Relaxed structures from a DFT study of these cases:
- the etch step (*Ge)2(*SiF)GeF + F(g) → (*Ge)2GeF2 + *SiF• (F• breaking the Ge-Si dimer bond, from the Ge side) on Si0.5Ge0.5(100)-(2×1), with one F on each dimer atom
- the etch step F(g) → F (on its neighbour Si), with the surface's Si-Si parted (the first reaction of F• near the Ge-Si dimer bond of (*Ge)2(*SiF)GeF) on Si0.5Ge0.5(100)-(2×1), with one F on each dimer atom

They can include metastable forms and reference structures, such as a clean host or a free molecule. Learned potentials proposed many of the starting structures, and made any amorphous part.

A slab (F9Ge28H16Si28), relaxed in r2SCAN+rVV10 with the first 32 atoms held:
81
Lattice="11.0667 0 0 0 11.0667 0 0 0 25" pbc="T T F"
H 3.598 0.842 6.015
H 9.121 0.841 6.005
H 4.704 1.916 6.021
H 10.257 1.954 6.036
H 0.807 3.582 6.037
H 6.372 3.599 6.016
H 1.93 4.685 6.029
H 7.483 4.721 6.046
H 9.133 6.326 6.044
H 3.584 6.371 6
H 4.724 7.489 6.036
H 10.237 7.505 6.044
H 0.831 9.102 6.049
H 6.342 9.119 6.042
H 1.928 10.234 6.016
H 7.467 10.225 6.018
Ge 2.767 0 6.959
Ge 8.3 0 6.959
Si 0 2.767 6.959
Ge 5.533 2.767 6.959
Ge 2.767 5.533 6.959
Si 8.3 5.533 6.959
Si 0 8.3 6.959
Si 5.533 8.3 6.959
Si 1.383 1.383 8.343
Ge 6.917 1.383 8.343
Si 4.15 4.15 8.343
Ge 9.683 4.15 8.343
Si 1.383 6.917 8.343
Si 6.917 6.917 8.343
Ge 4.15 9.683 8.343
Ge 9.683 9.683 8.343
Si 2.727 2.806 9.674
Si 0.039 5.522 9.71
Ge 5.536 5.53 9.729
Ge 2.754 8.283 9.736
Si 8.263 8.293 9.692
Si 5.55 11.04 9.719
Ge 0.002 0.046 9.765
Ge 8.329 2.752 9.782
Ge 4.117 1.383 10.987
Ge 9.646 6.893 11.023
Si 1.366 4.13 11.114
Si 6.935 4.16 11.078
Si 1.403 9.7 11.062
Si 9.715 1.415 11.209
Ge 4.145 6.913 11.21
Ge 6.905 9.644 11.165
Ge 5.523 2.789 12.391
Si 8.259 5.531 12.424
Ge 0.001 8.321 12.384
Si 2.772 11.063 12.378
Ge 8.335 0.004 12.593
Si 0.033 2.787 12.566
Ge 2.738 5.474 12.617
Si 5.523 8.282 12.645
Si 1.449 1.332 13.81
Si 4.101 9.758 13.843
Ge 6.816 1.385 13.915
Ge 9.65 4.216 13.898
Si 6.935 6.829 13.902
Ge 1.294 6.942 13.946
Si 9.797 9.685 13.87
Ge 4.294 4.164 13.973
Si 5.006 0.426 15.134
Ge 3.315 2.211 15.107
Ge 8.831 7.844 15.061
Ge 2.24 8.887 15.084
Si 0.507 10.642 15.087
Ge 7.799 3.208 15.174
Si 10.521 6.053 15.176
Si 6.542 5.25 15.675
F 5.395 0.001 16.617
F 5.236 5.313 16.58
F 8.346 8.435 16.625
F 0.123 11.061 16.572
F 2.767 2.534 16.726
F 8.434 2.601 16.68
F 7.659 5.743 16.728
F 10.882 5.66 16.673
F 2.713 8.52 16.72

A slab (F9Ge28H16Si28), relaxed in r2SCAN+rVV10 with the first 32 atoms held:
81
Lattice="11.0667 0 0 0 11.0667 0 0 0 25" pbc="T T F"
H 3.598 0.842 6.015
H 9.121 0.841 6.005
H 4.704 1.916 6.021
H 10.257 1.954 6.036
H 0.807 3.582 6.037
H 6.372 3.599 6.016
H 1.93 4.685 6.029
H 7.483 4.721 6.046
H 9.133 6.326 6.044
H 3.584 6.371 6
H 4.724 7.489 6.036
H 10.237 7.505 6.044
H 0.831 9.102 6.049
H 6.342 9.119 6.042
H 1.928 10.234 6.016
H 7.467 10.225 6.018
Ge 2.767 0 6.959
Ge 8.3 0 6.959
Si 0 2.767 6.959
Ge 5.533 2.767 6.959
Ge 2.767 5.533 6.959
Si 8.3 5.533 6.959
Si 0 8.3 6.959
Si 5.533 8.3 6.959
Si 1.383 1.383 8.343
Ge 6.917 1.383 8.343
Si 4.15 4.15 8.343
Ge 9.683 4.15 8.343
Si 1.383 6.917 8.343
Si 6.917 6.917 8.343
Ge 4.15 9.683 8.343
Ge 9.683 9.683 8.343
Si 2.725 2.801 9.668
Si 0.048 5.515 9.709
Ge 5.546 5.523 9.733
Ge 2.749 8.28 9.742
Si 8.26 8.294 9.683
Si 5.544 11.048 9.719
Ge 11.064 0.051 9.768
Ge 8.327 2.752 9.789
Ge 4.111 1.386 10.993
Ge 9.66 6.901 10.999
Si 1.383 4.13 11.119
Si 6.952 4.166 11.1
Si 1.395 9.699 11.063
Ge 6.904 9.653 11.147
Si 9.712 1.422 11.223
Ge 4.157 6.919 11.207
Ge 5.524 2.778 12.391
Si 8.313 5.543 12.425
Ge 11.062 8.306 12.389
Si 2.767 11.047 12.38
Si 0.05 2.788 12.581
Ge 2.707 5.502 12.616
Si 5.538 8.289 12.626
Ge 8.334 11.06 12.592
Si 1.439 1.303 13.824
Si 4.086 9.725 13.833
Ge 6.812 1.367 13.906
Ge 9.717 4.258 13.927
Si 6.979 6.86 13.87
Si 9.785 9.667 13.883
Ge 4.215 4.124 13.968
Ge 1.178 6.869 13.958
Si 4.989 0.406 15.136
Ge 3.278 2.172 15.108
Ge 7.75 3.279 15.11
Ge 8.767 7.908 15.123
Ge 2.192 8.825 15.078
Si 0.493 10.619 15.085
Si 6.065 5.092 15.151
Si 10.097 5.933 15.686
F 5.695 5.51 16.64
F 8.084 8.548 16.598
F 0.113 11.046 16.572
F 5.379 11.058 16.619
F 2.768 2.543 16.731
F 8.15 2.721 16.706
F 8.966 5.386 16.701
F 0.293 5.927 16.651
F 2.705 8.515 16.712

A slab (F9Ge28H16Si28, net moment 1 μB), relaxed in r2SCAN+rVV10 with the first 32 atoms held:
81
Lattice="11.0667 0 0 0 11.0667 0 0 0 25" pbc="T T F"
H 3.598 0.842 6.015
H 9.121 0.841 6.005
H 4.704 1.916 6.021
H 10.257 1.954 6.036
H 0.807 3.582 6.037
H 6.372 3.599 6.016
H 1.93 4.685 6.029
H 7.483 4.721 6.046
H 9.133 6.326 6.044
H 3.584 6.371 6
H 4.724 7.489 6.036
H 10.237 7.505 6.044
H 0.831 9.102 6.049
H 6.342 9.119 6.042
H 1.928 10.234 6.016
H 7.467 10.225 6.018
Ge 2.767 0 6.959
Ge 8.3 0 6.959
Si 0 2.767 6.959
Ge 5.533 2.767 6.959
Ge 2.767 5.533 6.959
Si 8.3 5.533 6.959
Si 0 8.3 6.959
Si 5.533 8.3 6.959
Si 1.383 1.383 8.343
Ge 6.917 1.383 8.343
Si 4.15 4.15 8.343
Ge 9.683 4.15 8.343
Si 1.383 6.917 8.343
Si 6.917 6.917 8.343
Ge 4.15 9.683 8.343
Ge 9.683 9.683 8.343
Si 2.739 2.799 9.669
Si 0.035 5.522 9.703
Ge 5.532 5.533 9.724
Ge 2.748 8.282 9.745
Si 8.268 8.289 9.683
Si 5.54 11.065 9.713
Ge 0.005 0.038 9.768
Ge 8.334 2.737 9.783
Ge 4.126 1.401 11.026
Ge 9.655 6.896 11.029
Si 1.37 4.126 11.086
Si 6.937 4.157 11.061
Si 1.398 9.697 11.084
Ge 6.91 9.667 11.114
Si 9.714 1.397 11.22
Ge 4.156 6.92 11.216
Ge 5.559 2.807 12.423
Si 8.251 5.518 12.401
Ge 11.052 8.322 12.418
Si 2.769 11.064 12.396
Si 0.063 2.771 12.53
Ge 2.707 5.477 12.575
Si 5.551 8.33 12.587
Ge 8.335 11.027 12.588
Si 1.418 1.303 13.837
Ge 9.721 4.258 13.821
Si 6.956 6.88 13.823
Si 4.117 9.752 13.837
Ge 6.804 1.337 13.91
Si 9.769 9.655 13.941
Ge 4.196 4.115 13.956
Ge 1.314 6.945 13.952
Si 4.986 0.419 15.147
Ge 3.258 2.178 15.112
Ge 8.387 2.706 15.121
Ge 8.799 7.786 15.082
Ge 2.256 8.888 15.072
Si 0.498 10.614 15.107
Si 5.579 5.588 15.226
Si 10.547 6.049 15.166
F 9.574 1.547 15.695
F 4.582 6.63 15.939
F 5.383 0.006 16.632
F 7.785 3.406 16.587
F 2.781 2.583 16.738
F 10.871 5.602 16.658
F 8.268 8.178 16.696
F 2.656 8.587 16.739
F 0.287 10.906 16.655

A slab (F9Ge28H16Si28, net moment 1 μB), relaxed in r2SCAN+rVV10 with the first 32 atoms held:
81
Lattice="11.0667 0 0 0 11.0667 0 0 0 25" pbc="T T F"
H 3.598 0.842 6.015
H 9.121 0.841 6.006
H 4.704 1.916 6.021
H 10.257 1.954 6.036
H 0.807 3.582 6.037
H 6.372 3.599 6.017
H 1.93 4.685 6.029
H 7.483 4.721 6.046
H 9.133 6.326 6.044
H 3.584 6.371 6
H 4.724 7.488 6.036
H 10.237 7.505 6.044
H 0.831 9.102 6.049
H 6.342 9.119 6.042
H 1.928 10.234 6.017
H 7.467 10.225 6.018
Ge 2.767 0 6.959
Ge 8.3 0 6.959
Si 0 2.767 6.959
Ge 5.533 2.767 6.959
Ge 2.767 5.533 6.959
Si 8.3 5.533 6.959
Si 0 8.3 6.959
Si 5.533 8.3 6.959
Si 1.383 1.383 8.343
Ge 6.917 1.383 8.343
Si 4.15 4.15 8.343
Ge 9.683 4.15 8.343
Si 1.383 6.917 8.343
Si 6.917 6.917 8.343
Ge 4.15 9.683 8.343
Ge 9.683 9.683 8.343
Si 2.738 2.799 9.668
Si 0.039 5.52 9.703
Ge 5.535 5.531 9.725
Ge 2.749 8.282 9.745
Si 8.268 8.29 9.682
Si 5.543 11.061 9.713
Ge 0.002 0.04 9.767
Ge 8.332 2.74 9.787
Ge 4.127 1.399 11.018
Ge 9.655 6.894 11.021
Si 1.372 4.123 11.09
Si 6.935 4.158 11.071
Si 1.396 9.699 11.079
Ge 6.913 9.665 11.12
Si 9.713 1.399 11.223
Ge 4.159 6.919 11.213
Si 2.766 0.002 12.387
Ge 5.544 2.805 12.423
Si 8.253 5.53 12.402
Ge 11.046 8.326 12.407
Si 0.059 2.773 12.537
Ge 2.71 5.481 12.575
Si 5.547 8.328 12.59
Ge 8.333 11.033 12.597
Si 1.418 1.3 13.836
Ge 9.711 4.261 13.828
Si 6.957 6.887 13.837
Si 4.115 9.759 13.823
Ge 6.8 1.35 13.917
Ge 1.307 6.947 13.935
Si 9.769 9.654 13.94
Ge 4.184 4.112 13.97
Si 4.988 0.415 15.145
Ge 3.256 2.167 15.118
Ge 8.38 2.716 15.142
Ge 8.808 7.786 15.09
Ge 2.261 8.881 15.055
Si 0.5 10.611 15.113
Si 5.866 5.293 15.154
Si 10.552 6.048 15.164
F 9.593 1.524 15.611
F 5.357 5.878 16.544
F 5.38 11.055 16.626
F 2.769 2.559 16.743
F 7.879 3.315 16.689
F 10.892 5.606 16.654
F 8.295 8.192 16.705
F 2.741 8.496 16.686
F 0.29 10.901 16.66

A slab (F9Ge28H16Si28, net moment 1 μB), relaxed in r2SCAN+rVV10 with the first 32 atoms held:
81
Lattice="11.0667 0 0 0 11.0667 0 0 0 25" pbc="T T F"
H 3.598 0.842 6.015
H 9.121 0.841 6.005
H 4.704 1.916 6.021
H 10.257 1.954 6.036
H 0.807 3.582 6.037
H 6.372 3.599 6.016
H 1.93 4.685 6.029
H 7.483 4.721 6.046
H 9.133 6.326 6.044
H 3.584 6.371 6
H 4.724 7.489 6.036
H 10.237 7.505 6.044
H 0.831 9.102 6.049
H 6.342 9.119 6.042
H 1.928 10.234 6.016
H 7.467 10.225 6.018
Ge 2.767 0 6.959
Ge 8.3 0 6.959
Si 0 2.767 6.959
Ge 5.533 2.767 6.959
Ge 2.767 5.533 6.959
Si 8.3 5.533 6.959
Si 0 8.3 6.959
Si 5.533 8.3 6.959
Si 1.383 1.383 8.343
Ge 6.917 1.383 8.343
Si 4.15 4.15 8.343
Ge 9.683 4.15 8.343
Si 1.383 6.917 8.343
Si 6.917 6.917 8.343
Ge 4.15 9.683 8.343
Ge 9.683 9.683 8.343
Si 2.739 2.8 9.669
Si 0.035 5.523 9.703
Ge 5.531 5.534 9.724
Ge 2.748 8.282 9.745
Si 8.268 8.289 9.683
Si 5.54 11.065 9.713
Ge 0.005 0.038 9.768
Ge 8.334 2.737 9.783
Ge 4.126 1.401 11.026
Ge 9.654 6.897 11.03
Si 1.371 4.127 11.086
Si 6.936 4.157 11.06
Si 1.398 9.697 11.085
Ge 6.909 9.666 11.114
Si 9.714 1.397 11.22
Ge 4.157 6.92 11.216
Ge 5.559 2.807 12.423
Si 8.251 5.518 12.401
Ge 11.052 8.323 12.418
Si 2.769 11.064 12.396
Si 0.064 2.772 12.528
Ge 2.708 5.477 12.577
Si 5.551 8.329 12.588
Ge 8.335 11.026 12.587
Si 1.418 1.304 13.836
Ge 9.722 4.258 13.819
Si 6.956 6.879 13.823
Si 4.116 9.752 13.837
Ge 6.804 1.335 13.909
Si 9.768 9.656 13.94
Ge 4.197 4.115 13.957
Ge 1.315 6.946 13.953
Si 4.986 0.419 15.147
Ge 3.257 2.178 15.112
Ge 8.383 2.71 15.118
Ge 8.799 7.787 15.082
Ge 2.254 8.89 15.073
Si 0.497 10.616 15.106
Si 5.558 5.61 15.229
Si 10.548 6.049 15.166
F 9.564 1.56 15.718
F 4.537 6.672 15.879
F 5.383 0.007 16.631
F 7.76 3.432 16.564
F 2.78 2.583 16.738
F 10.87 5.601 16.658
F 8.267 8.179 16.696
F 2.647 8.598 16.743
F 0.284 10.91 16.653
